Relaxed structures: LaY2Ni4Zn2

Films of LaY2Ni4Zn2 with (010) faces were cut to different thicknesses. Each has the bulk's composition, and bare surfaces. Indices refer to the conventional cell of the ordered crystal (C2/m). The in-plane lattice was held at the bulk's, and all atoms relaxed.

The (010) surface of LaY2Ni4Zn2 (C2/m), 4.1 Å film, relaxed in r2SCAN:
18
Lattice="8.1487 -0.0006 0 -1.3286 9.646 0 0 0 15.056" pbc="T T F"
Y 3.233 1.706 6.155
La -0.664 4.823 6.156
Y 3.587 7.939 6.155
Zn 7.024 0.771 6.319
Zn -0.204 8.874 6.319
Ni 0.816 2.05 7.289
Ni 2.424 4.13 7.339
Ni 4.396 5.515 7.339
Ni 6.005 7.595 7.289
Ni 5.06 0.692 7.717
Ni 1.76 8.953 7.717
Ni 6.669 2.772 7.767
Ni 0.151 6.873 7.767
Zn 0.46 4.051 8.737
Zn 6.36 5.594 8.737
La 0 0 8.9
Y 4.251 3.116 8.901
Y 2.569 6.529 8.901

The (010) surface of LaY2Ni4Zn2 (C2/m), 4.1 Å film, relaxed in PBEsol:
18
Lattice="8.0692 -0.0012 0 -1.3163 9.5527 0 0 0 15.056" pbc="T T F"
Y 3.24 1.681 6.165
La -0.658 4.776 6.176
Y 3.513 7.871 6.165
Zn 6.956 0.753 6.311
Zn -0.203 8.798 6.311
Ni 0.825 2.024 7.286
Ni 2.382 4.106 7.307
Ni 4.371 5.446 7.307
Ni 5.927 7.528 7.286
Ni 5.029 0.669 7.749
Ni 1.724 8.882 7.749
Ni 6.586 2.751 7.77
Ni 0.167 6.8 7.77
Zn 0.455 4.022 8.745
Zn 6.298 5.53 8.745
La 0 0 8.88
Y 4.171 3.095 8.891
Y 2.581 6.457 8.891

The (010) surface of LaY2Ni4Zn2 (C2/m), 6.2 Å film, relaxed in r2SCAN:
27
Lattice="8.1487 -0.0006 0 -1.3286 9.646 0 0 0 17.1121" pbc="T T F"
La -0.664 4.823 6.27
Y 2.943 1.349 6.514
Y 3.877 8.296 6.514
Zn 6.146 1.674 6.567
Ni 0.338 2.508 6.58
Ni 2.508 4.051 6.625
Ni 4.312 5.594 6.625
Ni 6.482 7.137 6.58
Zn 0.674 7.971 6.567
La 0 0 8.556
Ni 5.024 0.714 8.556
Ni 7.107 2.693 8.556
Zn 1.448 3.138 8.556
Y 4.568 3.605 8.556
Y 2.252 6.041 8.556
Zn 5.372 6.507 8.556
Ni -0.287 6.952 8.556
Ni 1.796 8.931 8.556
Zn 6.146 1.674 10.545
Ni 0.338 2.508 10.532
Ni 2.508 4.051 10.487
Ni 4.312 5.594 10.487
Ni 6.482 7.137 10.532
Zn 0.674 7.971 10.545
Y 2.943 1.349 10.598
Y 3.877 8.296 10.598
La -0.664 4.823 10.842

The (010) surface of LaY2Ni4Zn2 (C2/m), 6.2 Å film, relaxed in PBEsol:
27
Lattice="8.0692 -0.0012 0 -1.3163 9.5527 0 0 0 17.1121" pbc="T T F"
La -0.658 4.776 6.366
Y 2.91 1.32 6.55
Zn 6.081 1.659 6.568
Ni 0.351 2.411 6.584
Ni 2.47 4.017 6.629
Ni 4.283 5.534 6.629
Ni 6.402 7.14 6.584
Zn 0.672 7.893 6.568
Y 3.843 8.231 6.55
La 0 0 8.556
Ni 4.971 0.727 8.556
Ni 7.026 2.695 8.556
Zn 1.417 3.109 8.556
Y 4.504 3.569 8.556
Y 2.249 5.983 8.556
Zn 5.336 6.443 8.556
Ni -0.273 6.856 8.556
Ni 1.782 8.825 8.556
Zn 6.081 1.659 10.544
Ni 0.351 2.411 10.528
Ni 2.47 4.017 10.483
Ni 4.283 5.534 10.483
Ni 6.402 7.14 10.528
Zn 0.672 7.893 10.544
Y 2.91 1.32 10.562
Y 3.843 8.231 10.562
La -0.658 4.776 10.746

The (010) surface of LaY2Ni4Zn2 (C2/m), 8.2 Å film, relaxed in r2SCAN:
36
Lattice="8.1487 -0.0006 0 -1.3286 9.646 0 0 0 19.1681" pbc="T T F"
La -0.664 4.823 6.284
Y 2.972 1.417 6.429
Y 3.848 8.229 6.429
Zn 6.206 1.688 6.471
Zn 0.614 7.957 6.471
Ni 0.397 2.567 6.617
Ni 6.423 7.078 6.617
Ni 2.491 4.064 6.731
Ni 4.329 5.582 6.731
La 0 0 8.402
Ni 5 0.748 8.36
Ni 1.82 8.897 8.36
Ni 7.127 2.615 8.548
Ni -0.307 7.03 8.548
Y 4.558 3.598 8.616
Y 2.262 6.048 8.616
Zn 1.442 3.13 8.685
Zn 5.379 6.515 8.685
Zn 6.043 1.692 10.483
Zn 0.777 7.953 10.483
Y 2.927 1.225 10.552
Ni 0.357 2.207 10.62
Ni 6.463 7.438 10.62
Y 3.894 8.421 10.552
Ni 2.485 4.074 10.808
La -0.664 4.823 10.766
Ni 4.336 5.571 10.808
Ni 4.993 0.759 12.437
Ni 1.827 8.886 12.437
Ni 7.087 2.255 12.551
Ni -0.267 7.39 12.551
Zn 1.278 3.134 12.697
Y 4.512 3.406 12.74
Y 2.308 6.24 12.74
Zn 5.542 6.511 12.697
La 0 0 12.884

The (010) surface of LaY2Ni4Zn2 (C2/m), 8.2 Å film, relaxed in PBEsol:
36
Lattice="8.0692 -0.0012 0 -1.3163 9.5527 0 0 0 19.1681" pbc="T T F"
La -0.658 4.776 6.426
Y 2.952 1.388 6.474
Zn 6.148 1.657 6.475
Zn 0.605 7.894 6.475
Y 3.801 8.164 6.474
Ni 0.413 2.458 6.619
Ni 6.339 7.093 6.619
Ni 2.459 4.028 6.736
Ni 4.294 5.523 6.736
La 0 0 8.413
Ni 4.958 0.752 8.386
Ni 1.795 8.799 8.386
Ni 7.046 2.609 8.55
Ni -0.293 6.943 8.55
Y 4.505 3.564 8.627
Y 2.248 5.987 8.627
Zn 1.416 3.1 8.68
Zn 5.337 6.451 8.68
Y 2.906 1.211 10.541
Zn 5.995 1.675 10.488
Zn 0.758 7.877 10.488
Y 3.847 8.341 10.541
Ni 0.365 2.167 10.619
Ni 6.388 7.385 10.619
Ni 2.453 4.023 10.782
La -0.658 4.776 10.755
Ni 4.3 5.528 10.782
Ni 4.952 0.747 12.432
Ni 1.801 8.804 12.432
Ni 6.998 2.317 12.549
Ni -0.245 7.235 12.549
La 0 0 12.742
Zn 1.263 3.118 12.693
Y 4.459 3.387 12.695
Y 2.294 6.164 12.695
Zn 5.49 6.434 12.693
